Relaxed structures: GaAs/Al0.5Ga0.5As0.1875P0.8125 on GaAs(001)

Each layer is strained to the substrate's lattice, and an alloy is one quasirandom cell.

Bulk Al0.5Ga0.5As0.1875P0.8125, strained in its (001) plane (8 Al, 3 As, 8 Ga and 13 P atoms), relaxed in r2SCAN+rVV10:
32
Lattice="7.9917 0 0 0 7.9917 0 0 0 10.6623" pbc="T T T"
Al 0.043 4.002 0.631
Ga 3.951 4.044 0.666
Al 3.984 7.948 0.715
Al 0.013 7.986 0.676
P 1.991 4.005 2.012
As 6.001 4.002 2.012
P 1.991 7.983 2.011
P 6.002 7.984 2.009
Al 2 1.991 3.325
Ga 1.993 6 3.336
Al 5.992 1.957 3.367
Al 5.999 6.033 3.375
P 0.014 1.986 4.661
P 3.982 1.984 4.661
P 0.015 6.005 4.665
P 3.98 6.006 4.665
Ga 0.043 4.004 5.956
Ga 3.95 3.997 5.965
Al 0.011 7.984 5.995
Ga 3.983 7.991 6.007
P 1.99 4.001 7.319
As 5.998 4.002 7.322
P 1.992 7.986 7.316
P 6 7.984 7.315
Ga 1.959 1.99 8.619
Ga 1.997 6.002 8.648
Al 6.038 1.953 8.664
Ga 5.994 6.036 8.692
P 0.017 1.984 10.001
As 3.982 1.986 9.998
P 0.015 6.008 9.997
P 3.981 6.01 9.994

A superlattice of the two layers (14 Al, 28 As, 34 Ga and 20 P atoms), relaxed in r2SCAN:
96
Lattice="7.9917 0 0 0 7.9917 0 0 0 32.9461" pbc="T T T"
Ga 0.012 0.005 0.708
Ga 3.985 0.001 0.702
Ga 0.001 3.993 0.697
Ga 3.996 3.996 0.69
As 2 0.003 2.128
As 5.993 0.001 2.109
As 2 3.994 2.11
As 5.993 3.995 2.109
Ga 2 2.002 3.531
Ga 5.993 1.998 3.524
Ga 1.999 5.991 3.527
Ga 5.994 5.995 3.522
As 3.998 1.999 4.942
As 7.99 1.999 4.94
As 3.997 5.993 4.939
As 7.991 5.993 4.939
Ga 0 0 6.353
Ga 3.996 0 6.354
Ga 3.997 3.997 6.355
Ga 7.991 3.996 6.354
As 1.998 0 7.768
As 5.994 0 7.768
As 1.998 3.996 7.768
As 5.994 3.996 7.768
Ga 1.998 1.998 9.183
Ga 5.994 1.999 9.181
Ga 1.998 5.994 9.184
Ga 5.994 5.993 9.182
As 3.997 1.999 10.595
As 7.99 1.999 10.595
As 3.997 5.992 10.596
As 7.99 5.993 10.597
Ga 4 0 12.007
Ga 7.987 0 12.008
Ga 0 3.995 12.012
Ga 3.996 3.995 12.013
As 1.998 0 13.408
As 5.993 0.001 13.429
As 1.998 3.994 13.426
As 5.994 3.994 13.427
Ga 1.999 1.988 14.83
Ga 5.992 2 14.848
Ga 1.997 6.002 14.827
Ga 5.995 5.99 14.841
As 3.988 6.005 16.249
As 0.009 1.99 16.256
As 3.987 1.986 16.253
As 0.007 6.002 16.254
Al 0.044 3.997 17.648
Ga 3.949 3.997 17.644
Al 0 7.991 17.681
Al 3.996 7.991 17.685
P 1.999 0.002 18.991
P 5.993 0.001 19.011
P 2 3.993 19.01
As 5.992 3.993 19.01
Al 2 1.987 20.328
Ga 2.003 6.003 20.319
Al 5.992 1.958 20.375
Al 5.99 6.032 20.365
P 0.016 6.008 21.646
P 0.016 1.984 21.662
P 3.981 1.983 21.664
P 3.98 6.007 21.663
Ga 0.045 4.009 22.948
Ga 3.949 3.998 22.965
Al 0.011 7.981 22.99
Ga 3.984 7.989 23.006
P 1.989 4.003 24.317
As 6.001 4.002 24.32
P 1.99 7.984 24.313
P 6.002 7.983 24.314
Ga 1.958 1.99 25.617
Ga 1.996 6.003 25.649
Al 6.038 1.952 25.662
Ga 5.995 6.037 25.692
P 0.017 1.983 27
As 3.981 1.984 26.998
P 0.016 6.009 26.998
P 3.98 6.011 26.995
Al 0.043 4.002 28.29
Ga 3.95 4.045 28.328
Al 0.016 7.986 28.34
Al 3.98 7.948 28.38
P 1.987 4.005 29.672
As 6.004 4.004 29.672
P 1.989 7.983 29.687
P 6.003 7.983 29.666
Al 1.999 1.998 30.992
Al 5.992 1.954 31.019
Ga 1.989 5.992 31.009
Al 6.002 6.037 31.033
P 0.007 1.993 32.317
P 3.989 1.991 32.316
P 0.006 6 32.341
P 3.989 6.001 32.324
